Relaxed structures: I41md NbP(001) on Pm-3m Ti3InN(100)

8 cells of NbP(001) on 5 of Ti3InN(100), with [110] along [012]; the film is strained by −0.9% and −0.9% in the plane and +0.9% along its normal. The learned potential PET-MAD placed the film on the substrate, for up to three pairs of terminations. DFT then relaxed up to 6 Å on each side of the interface, with the rest of the substrate held and the rest of the film rigid, and the same atoms of each slab alone.

The interface (15 In, 15 N, 40 Nb, 40 P and 45 Ti atoms), relaxed in r2SCAN+rVV10:
155
Lattice="4.1785 8.3571 0 -8.3571 4.1785 0 0 0 38.4" pbc="T T F"
In -4.18 4.176 6.65
In -0.001 4.176 6.65
In -4.18 8.355 6.65
In -0.001 8.355 6.65
In 4.177 8.355 6.65
Ti -2.09 2.089 6.838
Ti -6.269 6.268 6.838
Ti -2.09 6.268 6.838
Ti 2.088 6.268 6.838
Ti -2.09 10.447 6.838
Ti -0.004 2.088 8.767
Ti -6.266 4.18 8.771
Ti -2.088 4.18 8.771
Ti 2.091 4.18 8.771
Ti -4.183 6.267 8.767
Ti -0.005 6.267 8.767
Ti -2.088 8.359 8.771
Ti 2.091 8.359 8.771
Ti -4.183 10.445 8.767
Ti -0.005 10.445 8.767
N -2.092 2.091 8.89
N -6.271 6.269 8.89
N -2.092 6.269 8.89
N 2.086 6.269 8.89
N -2.092 10.448 8.89
In 0.001 0.003 10.917
Ti -2.086 2.092 10.927
In -4.178 4.181 10.917
In 0.001 4.181 10.917
Ti -6.265 6.27 10.927
Ti -2.086 6.27 10.927
Ti 2.092 6.27 10.927
In -4.178 8.36 10.917
In 0.001 8.36 10.917
Ti -2.086 10.449 10.927
Ti -4.193 2.111 13.009
N -2.107 2.118 13.011
Ti -0.009 2.059 12.951
Ti -6.319 4.162 12.995
Ti -2.041 4.199 13.05
Ti 2.054 4.17 12.964
N -6.271 6.257 13.017
Ti -4.178 6.272 13.031
N -2.085 6.289 13.028
Ti 0.008 6.311 12.96
N 2.092 6.269 12.995
Ti -2.056 8.389 12.986
Ti 2.095 8.378 12.966
Ti -4.18 10.428 13.007
N -2.096 10.455 13.061
In -4.25 4.179 15.003
Ti 2.003 6.292 15.032
In -4.196 8.341 15.037
Ti -1.972 2.064 15.067
In 0.059 4.174 15.072
Ti -6.391 6.17 15.082
Ti -1.952 6.472 15.075
In 4.142 8.324 15.124
In 0.053 8.442 15.137
Ti -2.12 10.387 15.197
Ti -2.13 4.35 16.83
Ti -4.19 6.228 16.922
Ti -4.002 2.373 17.092
N 1.941 6.274 17.077
Ti -6.11 8.181 17.141
Ti -4.431 10.33 17.05
N -1.966 2.292 17.173
N -6.2 6.037 17.184
N -2.104 6.371 17.169
Ti -6.668 3.905 17.435
Ti 2.037 8.506 17.357
Ti 0.116 2.213 17.499
Ti -0.016 5.894 17.515
N -2.097 10.29 17.491
Ti -1.578 8.363 17.552
Nb -1.697 3.259 19.3
Nb -5.753 5.552 19.318
Nb -2.625 6.39 19.3
Nb -3.58 9.623 19.397
Nb 1.53 4.431 19.543
Nb 0.558 7.5 19.547
Nb 3.677 8.493 19.468
Nb -0.605 10.579 19.487
P 0.461 2.306 20.257
P -6.757 3.404 20.319
P -3.72 4.355 20.291
P -0.612 5.371 20.266
P -4.66 7.544 20.3
P -1.605 8.457 20.301
P 2.673 6.457 20.389
P 1.546 9.581 20.36
Nb -0.025 3.846 22.225
Nb -7.34 4.91 22.222
Nb -4.19 5.94 22.224
Nb -1.051 6.963 22.22
Nb -2.096 10.116 22.23
Nb -3.156 2.812 22.25
Nb 2.094 8.029 22.282
Nb -5.211 9.06 22.267
P -1.057 1.779 23.208
P -5.245 3.857 23.202
P -2.103 4.897 23.202
P 1.032 5.922 23.21
P -6.286 6.978 23.197
P -3.128 8.019 23.204
P -0.017 9.059 23.208
P -4.17 11.165 23.216
Nb 0.512 2.279 25.116
Nb -3.666 4.369 25.116
Nb -0.532 5.413 25.116
Nb 2.602 6.458 25.116
Nb -4.711 7.502 25.116
Nb -1.577 8.547 25.116
Nb 1.557 9.592 25.116
Nb -2.622 11.681 25.116
P -1.576 3.325 26.079
P 1.558 4.37 26.079
P -5.755 5.414 26.079
P -2.621 6.459 26.079
P 0.513 7.504 26.079
P 3.647 8.548 26.079
P -3.665 9.593 26.079
P -0.532 10.637 26.079
Nb -1.05 1.758 27.975
Nb -5.228 3.847 27.975
Nb -2.094 4.891 27.975
Nb 1.04 5.936 27.975
Nb -6.273 6.981 27.975
Nb -3.139 8.025 27.975
Nb -0.005 9.07 27.975
Nb -4.183 11.159 27.975
P -3.139 2.801 28.957
P -0.005 3.845 28.957
P -7.317 4.89 28.957
P -4.183 5.935 28.957
P -1.049 6.979 28.957
P 2.085 8.024 28.957
P -5.228 9.069 28.957
P -2.094 10.113 28.957
Nb -1.568 3.323 30.896
Nb 1.566 4.367 30.896
Nb -5.746 5.412 30.896
Nb -2.612 6.457 30.896
Nb 0.521 7.501 30.896
Nb 3.655 8.546 30.896
Nb -3.657 9.591 30.896
Nb -0.523 10.635 30.896
P 0.519 2.278 31.801
P -3.66 4.367 31.801
P -0.526 5.412 31.801
P 2.608 6.457 31.801
P -4.705 7.501 31.801
P -1.571 8.546 31.801
P 1.563 9.59 31.801
P -2.615 11.68 31.801

The strained slab of I41md NbP(001) alone (40 Nb and 40 P atoms), relaxed in r2SCAN+rVV10:
80
Lattice="4.1785 8.3571 0 -8.3571 4.1785 0 0 0 25.6" pbc="T T F"
Nb -1.652 3.329 6.599
Nb 1.482 4.374 6.599
Nb -5.83 5.418 6.599
Nb -2.696 6.463 6.599
Nb 0.438 7.508 6.599
Nb 3.571 8.552 6.599
Nb -3.741 9.597 6.599
Nb -0.607 10.641 6.599
P 0.437 2.284 7.454
P -3.741 4.374 7.454
P -0.607 5.418 7.454
P 2.527 6.463 7.454
P -4.786 7.508 7.454
P -1.652 8.552 7.454
P 1.482 9.597 7.454
P -2.697 11.686 7.454
Nb -3.218 2.807 9.363
Nb -0.084 3.851 9.363
Nb -7.397 4.896 9.363
Nb -4.263 5.941 9.363
Nb -1.129 6.985 9.363
Nb 2.005 8.03 9.363
Nb -5.308 9.075 9.363
Nb -2.174 10.119 9.363
P -1.129 1.762 10.332
P -5.308 3.851 10.332
P -2.174 4.896 10.332
P 0.96 5.941 10.332
P -6.352 6.985 10.332
P -3.219 8.03 10.332
P -0.085 9.075 10.332
P -4.263 11.164 10.332
Nb 0.438 2.284 12.233
Nb -3.741 4.373 12.233
Nb -0.607 5.418 12.233
Nb 2.527 6.463 12.233
Nb -4.785 7.507 12.233
Nb -1.651 8.552 12.233
Nb 1.482 9.597 12.233
Nb -2.696 11.686 12.233
P -1.651 3.33 13.196
P 1.483 4.374 13.196
P -5.829 5.419 13.196
P -2.695 6.464 13.196
P 0.439 7.508 13.196
P 3.572 8.553 13.196
P -3.74 9.598 13.196
P -0.606 10.642 13.196
Nb -1.124 1.762 15.093
Nb -5.303 3.852 15.093
Nb -2.169 4.896 15.093
Nb 0.965 5.941 15.093
Nb -6.347 6.986 15.093
Nb -3.213 8.03 15.093
Nb -0.079 9.075 15.093
Nb -4.258 11.164 15.093
P -3.213 2.806 16.074
P -0.079 3.85 16.074
P -7.392 4.895 16.074
P -4.258 5.939 16.074
P -1.124 6.984 16.074
P 2.01 8.029 16.074
P -5.302 9.073 16.074
P -2.169 10.118 16.074
Nb -1.642 3.328 18.013
Nb 1.492 4.372 18.013
Nb -5.821 5.417 18.013
Nb -2.687 6.462 18.013
Nb 0.447 7.506 18.013
Nb 3.581 8.551 18.013
Nb -3.732 9.595 18.013
Nb -0.598 10.64 18.013
P 0.444 2.283 18.918
P -3.735 4.372 18.918
P -0.601 5.417 18.918
P 2.533 6.461 18.918
P -4.779 7.506 18.918
P -1.645 8.551 18.918
P 1.489 9.595 18.918
P -2.69 11.684 18.918

The interface (15 In, 15 N, 40 Nb, 40 P and 45 Ti atoms), relaxed in r2SCAN+rVV10:
155
Lattice="4.1785 8.3571 0 -8.3571 4.1785 0 0 0 38.4" pbc="T T F"
N -2.089 2.086 6.565
N -6.268 6.265 6.565
N -2.089 6.265 6.565
N 2.089 6.265 6.565
N -2.089 10.444 6.565
Ti -0.004 2.089 6.818
Ti -6.272 4.175 6.819
Ti -2.093 4.175 6.819
Ti 2.086 4.175 6.819
Ti -4.182 6.267 6.818
Ti -0.004 6.267 6.818
Ti -2.093 8.354 6.819
Ti 2.086 8.354 6.819
Ti -4.182 10.446 6.818
Ti -0.004 10.446 6.818
In -0.003 0.002 8.808
Ti -2.092 2.091 8.794
In -4.181 4.18 8.808
In -0.003 4.18 8.808
Ti -6.271 6.269 8.794
Ti -2.092 6.269 8.794
Ti 2.086 6.269 8.794
In -4.181 8.359 8.808
In -0.003 8.359 8.808
Ti -2.092 10.448 8.794
N -2.095 2.092 10.899
Ti -0.008 2.086 10.874
Ti -6.268 4.182 10.874
Ti -2.09 4.182 10.874
Ti 2.089 4.182 10.874
N -6.273 6.27 10.899
Ti -4.186 6.265 10.874
N -2.095 6.27 10.899
Ti -0.008 6.265 10.874
N 2.084 6.27 10.899
Ti -2.09 8.36 10.874
Ti 2.089 8.36 10.874
Ti -4.186 10.443 10.874
N -2.095 10.449 10.899
Ti -0.008 10.443 10.874
Ti -2.092 2.09 12.932
In -8.345 4.185 12.969
In -4.196 4.175 12.969
In -0.001 4.188 12.963
Ti -6.287 6.249 13.008
Ti -2.079 6.245 12.999
Ti 2.073 6.292 12.999
In -0.004 8.35 12.963
In -4.182 8.358 12.987
Ti -2.077 10.468 13.008
N -2.093 2.091 14.973
Ti -2.101 4.212 15.039
Ti 2.027 4.155 15.025
Ti -4.16 6.193 15.04
Ti 2.095 8.329 15.041
Ti -2.033 8.387 15.022
Ti -0.04 10.429 15.05
Ti -4.204 10.529 15.041
Ti 0.034 2.115 15.053
Ti -6.27 4.183 15.148
Ti -0.003 6.27 15.103
N -6.256 6.268 15.181
N -2.096 6.285 15.162
N 2.089 6.256 15.163
N -2.107 10.454 15.18
In -4.179 8.361 16.748
Ti -2.096 2.096 17.004
In 0.007 0.225 17.199
In -4.191 3.967 17.2
In -0.195 4.217 17.179
In 0.186 8.329 17.174
Ti 2.16 5.889 17.331
Ti -5.827 6.328 17.347
Ti -2.162 6.656 17.326
Ti -2.534 10.399 17.347
Nb -6.266 4.189 19.37
Nb 0 6.278 19.385
Nb 1.007 3.133 19.477
Nb -3.142 5.214 19.51
Nb 3.141 7.341 19.512
Nb -4.178 8.368 19.458
Nb -1.005 9.424 19.474
Nb -2.087 2.098 19.566
P 2.087 5.236 20.282
P -5.248 6.283 20.287
P -2.086 7.32 20.28
P -3.108 10.451 20.288
P 0.039 1.061 20.384
P -4.216 3.139 20.388
P -1.037 4.217 20.377
P 1.037 8.341 20.378
Nb -5.757 7.843 22.239
Nb -2.597 8.893 22.239
Nb -0.519 2.623 22.293
Nb -4.71 4.724 22.271
Nb -1.565 5.773 22.257
Nb 1.568 6.786 22.258
Nb 0.521 9.935 22.294
Nb -3.645 12.013 22.271
P -2.617 3.684 23.238
P 0.522 4.714 23.231
P -6.786 5.758 23.234
P -3.662 6.82 23.215
P -0.521 7.844 23.231
P 2.619 8.874 23.238
P -4.694 9.917 23.214
P -1.569 10.979 23.234
Nb 0.001 1.056 25.136
Nb -4.177 3.145 25.136
Nb -1.044 4.189 25.136
Nb 2.09 5.234 25.136
Nb -5.222 6.279 25.136
Nb -2.088 7.323 25.136
Nb 1.046 8.368 25.136
Nb -3.133 10.457 25.136
P -2.087 2.101 26.098
P 1.047 3.146 26.098
P -6.266 4.191 26.098
P -3.132 5.235 26.098
P 0.002 6.28 26.098
P 3.136 7.324 26.098
P -4.177 8.369 26.098
P -1.043 9.414 26.098
Nb -2.605 3.668 27.995
Nb 0.529 4.712 27.995
Nb -6.784 5.757 27.995
Nb -3.65 6.802 27.995
Nb -0.516 7.846 27.995
Nb 2.618 8.891 27.995
Nb -4.695 9.936 27.995
Nb -1.561 10.98 27.995
P -0.516 2.622 28.977
P -4.695 4.711 28.977
P -1.561 5.756 28.977
P 1.573 6.8 28.977
P -5.739 7.845 28.977
P -2.605 8.889 28.977
P 0.529 9.934 28.977
P -3.65 12.023 28.977
Nb -2.079 2.099 30.915
Nb 1.055 3.144 30.915
Nb -6.258 4.189 30.915
Nb -3.124 5.233 30.915
Nb 0.01 6.278 30.915
Nb 3.144 7.322 30.915
Nb -4.168 8.367 30.915
Nb -1.034 9.412 30.915
P 0.007 1.054 31.82
P -4.171 3.143 31.82
P -1.037 4.188 31.82
P 2.097 5.233 31.82
P -5.216 6.277 31.82
P -2.082 7.322 31.82
P 1.052 8.367 31.82
P -3.127 10.456 31.82
